Relaxed surfaces of FePCa (P4/nmm)

Miller indices refer to the conventional cell with roughly a = 3.9 Å, c = 7.3 Å. A slab's termination, or an adsorbate's site, needn't be the most stable one. Unless it was free, the lattice is the bulk crystal's, which may come from another functional.

A (001) slab (2 Ca, 2 Fe and 2 P atoms, net moment 5.8 μB), relaxed in RPBE:
6
Lattice="3.9069 0 0 0 3.9069 0 0 0 19.8182" pbc="T T F"
Ca 2.93 2.93 7.474
P 0.977 0.977 8.424
Fe 2.93 0.977 9.909
Fe 0.977 2.93 9.909
P 2.93 2.93 11.395
Ca 0.977 0.977 12.344

A (001) slab with N added as an adsorbate (4 Ca, 4 Fe, 1 N and 4 P atoms, net moment 9.5 μB), relaxed in RPBE with the first 8 atoms held:
13
Lattice="3.9069 3.9069 0 -3.9069 3.9069 0 0 0 19.8182" pbc="T T F"
Ca -0.977 2.93 6.224
Ca 2.93 2.93 6.224
P 0.977 0.977 7.174
P 0.977 4.884 7.174
Fe -0.977 0.977 8.659
Fe -2.93 2.93 8.659
Fe 0.977 2.93 8.659
Fe -0.977 4.884 8.659
P 2.93 2.93 9.921
P -0.977 2.93 10.108
Ca 0.975 0.975 11.189
Ca 0.975 4.886 11.189
N -0.971 6.837 11.591
